Relaxed structures: R-3m NaYS2(10-14) on P42/mnm SnO2(100)

3 cells of NaYS2(10-14) on 6 of SnO2(100), with [20-2-1] along [01-2]; the film is strained by +0.9% and −4.6% in the plane and +1.0% along its normal. The learned potential PET-MAD placed the film on the substrate, for up to three pairs of terminations. DFT then relaxed up to 6 Å on each side of the interface, with the rest of the substrate held and the rest of the film rigid, and the same atoms of each slab alone.

The interface (21 Na, 96 O, 42 S, 48 Sn and 21 Y atoms), relaxed in r2SCAN+rVV10:
228
Lattice="6.4097 4.7519 0 -6.4097 9.5039 0 0 0 51.84" pbc="T T F"
O -0.001 1.725 6.818
O -3.206 6.477 6.818
O -0.001 6.477 6.818
O 3.204 6.477 6.818
O -3.206 11.229 6.818
O -0.001 11.229 6.818
Sn 1.601 2.321 7.853
Sn -1.603 7.073 7.853
Sn 1.601 7.073 7.853
Sn 4.806 7.073 7.853
Sn -1.603 11.825 7.853
Sn 1.601 11.825 7.853
O 0 3.425 8.712
O 3.205 3.425 8.712
O -3.205 8.177 8.712
O 0 8.177 8.712
O 3.205 8.177 8.712
O 0 12.929 8.712
O -1.604 5.725 9.37
O 1.601 5.725 9.37
O 4.806 5.725 9.37
O -4.809 10.477 9.37
O -1.604 10.477 9.37
O 1.601 10.477 9.37
Sn -0.001 0.005 10.254
Sn -3.206 4.757 10.254
Sn -0.001 4.757 10.254
Sn 3.203 4.757 10.254
Sn -3.206 9.509 10.254
Sn -0.001 9.509 10.254
O -1.604 3.822 11.162
O 1.601 3.822 11.162
O 4.806 3.822 11.162
O -4.809 8.574 11.162
O -1.604 8.574 11.162
O 1.601 8.574 11.162
O 0 1.451 11.714
O -3.205 6.203 11.714
O 0 6.203 11.714
O 3.205 6.203 11.714
O -3.205 10.955 11.714
O 0 10.955 11.714
Sn -1.602 2.376 12.626
Sn 1.602 2.376 12.626
Sn -4.807 7.128 12.626
Sn -1.602 7.128 12.626
Sn 1.602 7.128 12.626
Sn -1.602 11.88 12.626
O 0 3.3 13.55
O 3.205 3.3 13.55
O -3.205 8.052 13.55
O 0 8.052 13.55
O 3.205 8.052 13.55
O 0 12.803 13.55
O -1.602 5.676 14.079
O 1.602 5.676 14.079
O 4.807 5.676 14.079
O -4.807 10.427 14.079
O -1.602 10.427 14.079
O 1.602 10.427 14.079
Sn 0 0 15.002
Sn -3.205 4.752 15.002
Sn 0 4.752 15.002
Sn 3.205 4.752 15.002
Sn -3.205 9.504 15.002
Sn 0 9.504 15.002
O -1.602 3.828 15.926
O 1.602 3.828 15.926
O 4.807 3.828 15.926
O -4.807 8.58 15.926
O -1.602 8.58 15.926
O 1.602 8.58 15.926
O 0 1.452 16.455
O -3.205 6.204 16.455
O 0 6.204 16.455
O 3.205 6.204 16.455
O -3.205 10.956 16.455
O 0 10.956 16.455
Sn -1.602 2.376 17.378
Sn 1.602 2.376 17.378
Sn -4.807 7.128 17.378
Sn -1.602 7.128 17.378
Sn 1.602 7.128 17.378
Sn -1.602 11.88 17.378
O 0 3.3 18.302
O 3.205 3.3 18.302
O -3.205 8.052 18.302
O 0 8.052 18.302
O 3.205 8.052 18.302
O 0 12.803 18.302
O -1.602 5.676 18.831
O 1.602 5.676 18.831
O 4.807 5.676 18.831
O -4.807 10.427 18.831
O -1.602 10.427 18.831
O 1.602 10.427 18.831
Sn 0 0 19.754
Sn -3.205 4.752 19.754
Sn 0 4.752 19.754
Sn 3.205 4.752 19.754
Sn -3.205 9.504 19.754
Sn 0 9.504 19.754
O -1.596 3.796 20.638
O 1.601 3.834 20.646
O -4.79 8.547 20.622
O 4.794 3.834 20.675
O -1.603 8.582 20.688
O 1.595 8.576 20.688
O -3.13 6.167 21.244
O 3.166 6.189 21.225
O -0.043 10.934 21.193
O -3.196 10.984 21.194
O 0.015 1.396 21.269
O -0.008 6.181 21.282
Sn 1.612 11.811 22.027
Sn 1.641 2.448 22.102
Sn 4.777 7.112 22.09
Sn 1.58 7.121 22.207
Sn -1.56 7.2 22.196
Sn -1.62 11.888 22.154
O 0.047 12.855 22.846
O -0.012 3.34 22.94
O -3.251 8.064 22.993
O 3.193 8.127 22.966
O 3.221 3.392 23.093
O 0.035 8.15 23.139
O 1.567 10.533 23.595
O -4.703 10.566 23.559
O -1.562 5.812 23.742
O 4.747 5.851 23.697
O -1.655 10.547 23.712
O 1.62 5.78 23.794
Sn 0.033 0.084 24.152
Sn -3.185 4.758 24.404
Sn -0.011 4.612 24.485
Sn -3.214 9.37 24.511
Sn -0.044 9.627 24.731
Sn 3.243 4.606 24.811
O 5.151 3.879 25.297
O -1.675 3.755 25.365
O -1.652 8.517 25.384
O 1.47 3.866 25.537
O -4.956 8.979 25.473
O 1.774 9.245 25.719
S -0.606 10.841 27
Y -0.058 13.54 27.346
S 3.62 4.784 27.407
Y 4.171 7.432 27.552
Na -1.233 7.968 27.661
S 0.344 1.947 27.778
Na 0.949 4.798 27.86
S -1.851 5.287 27.942
Y 1.872 10.201 27.894
Na -3.328 11.165 27.901
S 1.498 7.558 27.983
S -3.932 8.142 27.992
S -0.269 13.479 30.253
S 4.101 7.229 30.397
Y 0.259 1.909 30.542
Na 3.494 4.41 30.625
Y -1.843 5.141 30.646
Y -4.034 8.265 30.622
S 1.884 10.326 30.602
S 0.785 4.601 30.729
Na 1.368 7.469 30.69
Na -0.797 10.667 30.745
S -3.493 10.976 30.706
S -1.373 7.829 30.756
S 0.279 1.963 33.383
S -1.858 5.131 33.383
S -3.995 8.299 33.383
Y 0.771 4.659 33.469
Na 3.977 7.033 33.467
Y -1.366 7.827 33.469
Na 1.84 10.201 33.467
Y -3.503 10.995 33.469
Na -0.296 13.369 33.467
S 3.402 4.183 33.553
S 1.266 7.351 33.553
S -0.871 10.519 33.553
S 0.783 4.713 36.224
S -1.353 7.881 36.224
S -3.49 11.049 36.224
Na 0.208 1.863 36.308
Y 3.412 4.241 36.309
Na -1.928 5.031 36.308
Y 1.275 7.409 36.309
Na -4.065 8.199 36.308
Y -0.862 10.577 36.309
S 3.907 6.933 36.394
S 1.77 10.101 36.394
S -0.366 13.269 36.394
S 3.424 4.295 39.064
Na 0.713 4.613 39.149
Y 3.916 6.99 39.15
S 1.288 7.463 39.064
Na -1.424 7.781 39.149
Y 1.779 10.159 39.15
S -0.849 10.631 39.064
Na -3.56 10.949 39.149
Y -0.357 13.326 39.15
S 0.138 1.763 39.234
S -1.999 4.931 39.234
S -4.135 8.099 39.234
S 3.935 7.024 41.9
S 1.799 10.192 41.9
S -0.338 13.36 41.9
Y 0.144 1.781 42.002
Na 3.379 4.175 42.014
S 0.663 4.479 42.017
Y -1.992 4.949 42.002
Na 1.242 7.343 42.014
S -1.474 7.647 42.017
Y -4.129 8.117 42.002
Na -0.894 10.511 42.014
S -3.61 10.815 42.017
S 0.234 1.874 44.743
Y 0.762 4.575 44.67
S -1.902 5.042 44.743
Y -1.375 7.743 44.67
S -4.039 8.21 44.743
Y -3.511 10.911 44.67
Na 3.872 6.875 44.832
Na 1.736 10.043 44.832
Na -0.401 13.211 44.832
S 3.303 4.014 44.98
S 1.166 7.182 44.98
S -0.971 10.35 44.98

The strained slab of R-3m NaYS2(10-14) alone (21 Na, 42 S and 21 Y atoms), relaxed in r2SCAN+rVV10:
84
Lattice="6.4097 4.7519 0 -6.4097 9.5039 0 0 0 30.72" pbc="T T F"
S 3.521 4.48 6.691
S 1.386 7.647 6.693
S -0.752 10.816 6.692
Na 0.815 4.8 6.838
Na -1.321 7.97 6.834
Na -3.457 11.142 6.834
S 0.182 1.868 6.918
S -1.955 5.038 6.919
S -4.093 8.203 6.917
Y 3.929 7.09 6.996
Y 1.79 10.256 6.999
Y -0.346 13.424 7
S 4.03 7.187 9.65
Na 1.311 7.488 9.64
Y 0.274 1.964 9.661
Na 3.449 4.323 9.651
Y -1.863 5.133 9.663
Y -3.998 8.302 9.661
S 1.892 10.354 9.651
Na -0.824 10.657 9.656
S -0.244 13.522 9.651
S 0.755 4.641 9.766
S -1.381 7.809 9.766
S -3.517 10.977 9.766
S 0.281 1.982 12.431
S -1.856 5.15 12.431
S -3.993 8.318 12.431
Y 0.772 4.678 12.517
Na 3.979 7.052 12.516
Y -1.364 7.846 12.517
Na 1.842 10.22 12.516
Y -3.501 11.014 12.517
Na -0.294 13.388 12.516
S 3.404 4.203 12.601
S 1.268 7.371 12.601
S -0.869 10.539 12.601
S 0.785 4.732 15.272
S -1.351 7.9 15.272
S -3.488 11.068 15.272
Na 0.21 1.882 15.356
Y 3.413 4.26 15.357
Na -1.926 5.05 15.356
S 3.909 6.953 15.442
Y 1.277 7.428 15.357
Na -4.063 8.218 15.356
S 1.772 10.121 15.442
Y -0.86 10.596 15.357
S -0.364 13.289 15.442
S 3.426 4.314 18.113
S 1.289 7.482 18.113
S -0.847 10.65 18.113
Na 0.715 4.632 18.197
Y 3.918 7.01 18.198
Na -1.422 7.8 18.197
Y 1.781 10.178 18.198
Na -3.558 10.968 18.197
Y -0.355 13.346 18.198
S 0.14 1.783 18.282
S -1.996 4.951 18.282
S -4.133 8.119 18.282
S 3.937 7.043 20.948
S 1.801 10.211 20.948
S -0.336 13.379 20.948
Y 0.146 1.801 21.05
Na 3.381 4.195 21.063
S 0.665 4.498 21.065
Y -1.99 4.968 21.05
Na 1.244 7.363 21.063
S -1.472 7.666 21.065
Y -4.127 8.137 21.05
Na -0.892 10.531 21.063
S -3.608 10.834 21.065
Y 0.764 4.594 23.718
Y -1.372 7.762 23.718
Y -3.509 10.93 23.718
S 0.237 1.893 23.791
S -1.9 5.061 23.791
S -4.037 8.229 23.791
Na 3.874 6.894 23.88
Na 1.738 10.062 23.88
Na -0.399 13.23 23.88
S 3.305 4.034 24.029
S 1.168 7.202 24.029
S -0.969 10.37 24.029
